Relaxed structures: Pm-3m TiRu(110) on P42/mnm Ti2N(210)

5 cells of TiRu(110) on 2 of Ti2N(210), with [001] along [001]; the film is strained by +1.8% and −1.3% in the plane and −0.5% along its normal. The learned potential PET-MAD placed the film on the substrate, for up to three pairs of terminations. DFT then relaxed up to 6 Å on each side of the interface, with the rest of the substrate held and the rest of the film rigid, and the same atoms of each slab alone.

The interface (24 N, 30 Ru and 78 Ti atoms), relaxed in r2SCAN+rVV10:
132
Lattice="3.0236 0 0 0 22.062 0 0 0 38.4" pbc="T T F"
N 1.512 3.309 6.817
N 1.512 14.34 6.817
Ti 1.512 1.462 7.303
Ti 0.002 7.246 7.346
Ti 1.512 12.493 7.303
Ti 0.002 18.277 7.346
N 3.023 0.145 7.41
N 3.023 11.176 7.41
Ti 3.023 4.208 7.541
Ti 3.023 15.239 7.541
Ti 1.512 9.789 7.893
Ti 1.512 20.82 7.893
N 1.513 7.786 8.531
N 1.513 18.817 8.531
Ti 1.512 5.871 9.393
Ti 1.512 16.902 9.393
Ti 0 0.576 9.514
Ti 0 11.607 9.514
N 0 4.44 9.633
N 0 15.471 9.633
Ti 0 8.296 9.888
Ti 0 19.327 9.888
Ti 1.511 3.054 10.031
Ti 1.511 14.085 10.031
N 1.512 1.106 10.817
N 1.512 12.137 10.817
Ti 1.512 10.184 11.5
Ti 1.512 21.214 11.5
Ti 3.023 5.006 11.651
Ti 3.023 16.037 11.651
N 0 8.825 11.876
N 0 19.856 11.876
Ti 0 1.552 12.119
Ti 0 12.583 12.119
Ti 1.512 7.479 12.325
Ti 1.512 18.51 12.325
N 1.512 5.516 12.979
N 1.512 16.547 12.979
Ti 1.512 3.552 13.634
Ti 1.512 14.583 13.634
Ti 3.022 9.405 13.869
Ti 3.022 20.41 13.902
N 3.02 2.196 14.078
N 0.003 13.212 14.064
Ti 3.011 6.014 14.281
Ti 0.003 17.037 14.331
Ti 1.506 0.813 14.45
Ti 1.518 11.838 14.466
N 1.514 9.877 15.181
N 1.507 20.913 15.21
Ti 1.473 7.926 15.95
Ti 0.008 13.722 16.046
Ti 3.013 2.695 16.096
Ti 1.519 18.956 16.085
N 2.984 6.56 16.265
N 0.006 17.578 16.375
Ti 1.48 5.162 16.544
Ti 0.015 10.406 16.478
Ti 3.009 21.52 16.475
Ti 1.516 16.19 16.658
N 1.508 3.244 17.41
N 1.504 14.217 17.357
Ti 1.56 12.236 18.124
Ti 1.467 1.273 18.254
Ti 2.857 6.902 18.306
N 0.045 10.873 18.496
Ti 0.049 17.942 18.498
N 3.015 21.929 18.536
Ti 0 3.926 18.643
Ti 2.983 14.649 18.647
Ti 1.566 20.528 18.686
Ti 1.509 9.443 18.75
Ti 0.3 11.329 20.61
Ru 2.628 0.296 20.7
Ti 0.998 6.851 20.831
Ru 2.027 13.598 20.755
Ti 0.878 15.874 20.838
Ti 0.983 2.502 20.865
Ru 2.419 4.671 20.943
Ru 2.187 17.976 20.902
Ru 2.39 8.984 20.953
Ti 0.649 20.025 21.025
Ru 2.196 11.296 22.949
Ti 0.688 13.486 22.904
Ti 0.896 0.279 22.951
Ru 2.405 2.445 23
Ti 0.874 4.683 23.026
Ru 2.353 6.871 23.043
Ti 0.781 9.108 23.008
Ru 2.261 15.715 22.999
Ti 0.768 17.889 23.066
Ru 2.293 20.139 23.068
Ru 2.345 0.27 25.149
Ti 0.764 11.312 25.122
Ru 2.259 13.498 25.122
Ti 0.837 2.454 25.161
Ru 2.342 4.66 25.165
Ti 0.814 6.888 25.163
Ru 2.299 9.095 25.161
Ti 0.758 15.675 25.152
Ru 2.294 17.912 25.167
Ti 0.807 20.137 25.183
Ti 0.793 0.262 27.309
Ru 2.308 2.468 27.282
Ti 0.793 4.674 27.309
Ru 2.308 6.881 27.282
Ti 0.793 9.087 27.309
Ru 2.308 11.293 27.282
Ti 0.793 13.499 27.309
Ru 2.308 15.705 27.282
Ti 0.793 17.912 27.309
Ru 2.308 20.118 27.282
Ru 2.31 0.261 29.445
Ru 2.31 4.674 29.445
Ru 2.31 9.086 29.445
Ru 2.31 13.498 29.445
Ru 2.31 17.911 29.445
Ti 0.799 2.468 29.511
Ti 0.799 6.88 29.511
Ti 0.799 11.293 29.511
Ti 0.799 15.705 29.511
Ti 0.799 20.117 29.511
Ru 2.315 2.465 31.453
Ru 2.315 6.877 31.453
Ru 2.315 11.29 31.453
Ru 2.315 15.702 31.453
Ru 2.315 20.114 31.453
Ti 0.801 0.262 31.619
Ti 0.801 4.675 31.619
Ti 0.801 9.087 31.619
Ti 0.801 13.5 31.619
Ti 0.801 17.912 31.619

The strained slab of Pm-3m TiRu(110) alone (30 Ru and 30 Ti atoms), relaxed in r2SCAN+rVV10:
60
Lattice="3.0236 0 0 0 22.062 0 0 0 24" pbc="T T F"
Ti 0.762 2.44 6.623
Ti 0.762 6.852 6.623
Ti 0.762 11.265 6.623
Ti 0.762 15.677 6.623
Ti 0.762 20.089 6.623
Ru 2.275 0.234 6.762
Ru 2.275 4.647 6.762
Ru 2.275 9.059 6.762
Ru 2.275 13.472 6.762
Ru 2.275 17.884 6.762
Ti 0.761 0.234 8.743
Ti 0.761 4.647 8.743
Ti 0.761 9.059 8.743
Ti 0.761 13.471 8.743
Ti 0.761 17.884 8.743
Ru 2.274 2.44 8.779
Ru 2.274 6.853 8.779
Ru 2.274 11.265 8.779
Ru 2.274 15.678 8.779
Ru 2.274 20.09 8.779
Ru 2.273 0.234 10.927
Ti 0.762 2.44 10.915
Ru 2.273 4.647 10.927
Ti 0.762 6.853 10.915
Ru 2.273 9.059 10.927
Ti 0.762 11.265 10.915
Ru 2.273 13.471 10.927
Ti 0.762 15.678 10.915
Ru 2.273 17.884 10.927
Ti 0.762 20.09 10.915
Ru 2.274 2.441 13.045
Ru 2.274 6.853 13.045
Ru 2.274 11.265 13.045
Ru 2.274 15.678 13.045
Ru 2.274 20.09 13.045
Ti 0.76 0.234 13.073
Ti 0.76 4.647 13.073
Ti 0.76 9.059 13.073
Ti 0.76 13.472 13.073
Ti 0.76 17.884 13.073
Ru 2.276 0.234 15.208
Ru 2.276 4.646 15.208
Ru 2.276 9.059 15.208
Ru 2.276 13.471 15.208
Ru 2.276 17.883 15.208
Ti 0.765 2.44 15.274
Ti 0.765 6.853 15.274
Ti 0.765 11.265 15.274
Ti 0.765 15.677 15.274
Ti 0.765 20.09 15.274
Ru 2.281 2.437 17.216
Ru 2.281 6.849 17.216
Ru 2.281 11.262 17.216
Ru 2.281 15.674 17.216
Ru 2.281 20.087 17.216
Ti 0.767 0.235 17.383
Ti 0.767 4.647 17.383
Ti 0.767 9.06 17.383
Ti 0.767 13.472 17.383
Ti 0.767 17.884 17.383

The interface (24 N, 30 Ru and 78 Ti atoms), relaxed in r2SCAN+rVV10:
132
Lattice="3.0236 0 0 0 22.062 0 0 0 38.4" pbc="T T F"
Ti 0.002 2.795 7.013
Ti 1.512 8.176 7.023
Ti 0.002 13.826 7.013
Ti 1.512 19.207 7.023
N 3.02 6.832 7.088
N 3.02 17.863 7.088
Ti 3.023 10.81 7.323
Ti 3.023 21.841 7.323
Ti 1.51 5.409 7.552
Ti 1.51 16.44 7.552
N 1.513 3.372 8.189
N 1.513 14.403 8.189
Ti 1.513 1.441 9.052
Ti 1.513 12.472 9.052
Ti 3.022 7.179 9.198
Ti 3.022 18.21 9.198
N 0 0.028 9.358
N 0 11.059 9.358
Ti 3.023 3.896 9.545
Ti 3.023 14.927 9.545
Ti 1.512 9.665 9.654
Ti 1.512 20.696 9.654
N 1.512 7.725 10.494
N 1.512 18.756 10.494
Ti 1.511 5.768 11.174
Ti 1.511 16.799 11.174
Ti 3.023 0.595 11.339
Ti 3.023 11.626 11.339
N 3.023 4.404 11.555
N 3.023 15.435 11.555
Ti 0 8.17 11.795
Ti 0 19.201 11.795
Ti 1.512 3.066 12
Ti 1.512 14.097 12
N 1.512 1.103 12.655
N 1.512 12.134 12.655
Ti 1.512 10.171 13.309
Ti 1.512 21.202 13.309
Ti 0 5.067 13.515
Ti 0 16.098 13.515
N 0 8.842 13.757
N 0 19.858 13.777
Ti 0 12.625 13.929
Ti 0 1.589 13.998
Ti 1.512 7.473 14.117
Ti 1.512 18.491 14.15
N 1.512 5.518 14.849
N 1.512 16.544 14.873
Ti 1.511 14.566 15.528
Ti 1.511 3.559 15.639
Ti 3.023 9.37 15.774
Ti 0 20.357 15.818
N 3.023 13.206 15.871
N 3.023 2.202 16.015
Ti 3.023 6.101 16.092
Ti 1.511 11.814 16.196
Ti 3.023 17.051 16.192
Ti 1.511 0.805 16.32
N 1.511 9.948 17.115
N 1.512 20.871 17.127
Ti 3.023 13.595 17.885
N 3.022 6.678 18.017
Ti 1.511 18.867 18.018
Ti 3.022 2.599 18.145
Ti 1.51 8.072 18.062
N 3.023 17.425 18.281
Ti 0 21.477 18.346
Ti 3.022 10.567 18.412
Ti 1.511 16.04 18.433
Ti 1.511 5.35 18.477
N 1.51 3.422 19.26
N 1.51 13.988 19.265
Ti 3.022 17.614 20.421
Ti 3.021 13.123 20.536
Ti 3.021 4.14 20.62
Ti 3.021 8.579 20.626
Ru 1.509 10.779 20.602
Ru 1.508 19.792 20.575
Ru 1.508 1.881 20.687
Ru 1.508 6.429 20.781
Ru 1.509 15.427 20.819
Ti 3.019 21.885 20.895
Ti 3.02 10.868 22.741
Ti 3.02 2.058 22.831
Ru 1.508 4.197 22.833
Ti 3.02 6.422 22.798
Ru 1.508 8.666 22.822
Ru 1.508 13.057 22.778
Ti 3.02 15.314 22.805
Ru 1.508 17.542 22.789
Ti 3.02 19.632 22.786
Ru 1.508 21.885 22.893
Ti 3.02 8.666 24.945
Ru 1.508 10.867 24.943
Ti 3.02 13.065 24.932
Ti 3.02 17.491 24.947
Ru 1.508 2.033 24.983
Ti 3.02 4.24 24.974
Ru 1.508 6.446 24.964
Ru 1.508 15.283 24.963
Ru 1.508 19.692 24.969
Ti 3.02 21.883 24.995
Ti 3.018 2.038 27.116
Ru 1.509 4.245 27.088
Ti 3.018 6.451 27.116
Ru 1.509 8.657 27.088
Ti 3.018 10.863 27.116
Ru 1.509 13.069 27.088
Ti 3.018 15.276 27.116
Ru 1.509 17.482 27.088
Ti 3.018 19.688 27.116
Ru 1.509 21.894 27.088
Ru 1.511 2.038 29.251
Ti 0 4.244 29.317
Ru 1.511 6.45 29.251
Ti 0 8.656 29.317
Ru 1.511 10.863 29.251
Ti 0 13.069 29.317
Ru 1.511 15.275 29.251
Ti 0 17.481 29.317
Ru 1.511 19.687 29.251
Ti 0 21.894 29.317
Ru 1.516 4.241 31.259
Ru 1.516 8.653 31.259
Ru 1.516 13.066 31.259
Ru 1.516 17.478 31.259
Ru 1.516 21.891 31.259
Ti 0.002 2.039 31.425
Ti 0.002 6.451 31.425
Ti 0.002 10.864 31.425
Ti 0.002 15.276 31.425
Ti 0.002 19.688 31.425
